Relaxed structures from a DFT study of the aqueous oxidation of the Ge-Si bond of Ge(GeH3)2(OH)-SiH3 (a cluster model of SiGe) by H2O2; 3 further explicit waters, multistep oxidation

They can include metastable forms and fragments. Learned potentials proposed many of the starting structures.

The reactants' complex (3 Ge, 18 H, 6 O and 1 Si atoms, singlet), relaxed in B3LYP-D4 in a continuum of water:
28
pbc="F F F"
O 0.115 -0.258 -0.239
Ge 0.72 -0.064 1.51
Ge 1.07 2.343 1.786
Ge 2.794 -1.35 1.669
Si -1.128 -0.967 2.738
O -1.972 1.325 -0.915
O -1.544 1.603 -2.265
O -1.156 -2.299 -1.447
O -2.18 -0.713 -3.415
O 1.246 1.418 -2.099
H -1.82 0.772 -2.756
H 1.745 2.639 3.14
H 1.983 2.854 0.651
H -0.272 3.099 1.718
H 3.835 -0.782 0.683
H 3.363 -1.264 3.099
H 2.535 -2.83 1.321
H -0.855 -0.868 4.195
H -1.331 -2.393 2.376
H -2.363 -0.205 2.419
H -1.24 0.738 -0.574
H 0.295 1.628 -2.249
H -0.628 -1.611 -0.963
H -0.508 -2.952 -1.751
H -1.841 -1.357 -2.739
H -3.136 -0.869 -3.459
H 0.697 0.216 -0.881
H 1.578 2.148 -1.553

The products' complex (3 Ge, 18 H, 6 O and 1 Si atoms, singlet), relaxed in B3LYP-D4 in a continuum of water:
28
pbc="F F F"
O -1.319 -0.723 0.813
Ge 0.325 -1.366 0.362
Ge 1.385 -1.991 2.476
Ge 0.139 -2.874 -1.552
Si 2.24 1.22 0.284
O -1.273 3.32 -0.557
O 1.173 0.121 -0.324
O -1.308 1.839 1.749
O -2.689 -0.373 -1.531
O -0.594 1.228 -2.231
H -1.282 0.894 1.451
H 0.848 -1.095 3.605
H 1.057 -3.465 2.77
H 2.908 -1.812 2.34
H 1.445 -3.678 -1.687
H -1.041 -3.836 -1.327
H -0.094 -2.042 -2.825
H 3.634 0.831 -0.045
H 2.107 1.313 1.761
H 1.949 2.541 -0.324
H -0.56 3.974 -0.5
H -1.891 -0.643 0.006
H -0.535 1.945 2.324
H -1.246 2.834 0.306
H -1.957 0.191 -1.895
H -2.675 -1.181 -2.066
H 0.091 0.798 -1.675
H -0.837 2.029 -1.708

An intermediate (3 Ge, 18 H, 6 O and 1 Si atoms, singlet), relaxed in B3LYP-D4 in a continuum of water:
28
pbc="F F F"
O 0.494 0.771 1.074
Ge 0.714 -1.152 0.387
Ge 1.823 -1.917 2.48
Ge 2.751 -0.695 -0.98
Si -1.947 -1.146 -0.762
O -3.748 -1.207 -2.681
O -3.583 -0.781 -1.299
O -3.374 2.027 -1.209
O -0.701 2.407 -0.613
O 2.797 1.829 1.869
H 0.034 1.387 0.423
H 0.833 -2.01 3.672
H 3 -1.033 2.976
H 2.403 -3.345 2.298
H 3.957 -0.048 -0.243
H 2.435 0.257 -2.167
H 3.3 -1.996 -1.625
H -1.884 -2.62 -0.807
H -1.155 -0.452 -1.796
H -2.164 -0.499 0.548
H -4.382 -1.941 -2.59
H 1.348 1.21 1.36
H -3.596 1.072 -1.27
H -3.943 2.37 -0.503
H -1.66 2.258 -0.808
H -0.26 2.366 -1.475
H 3.079 1.239 2.588
H 3.431 1.648 1.155
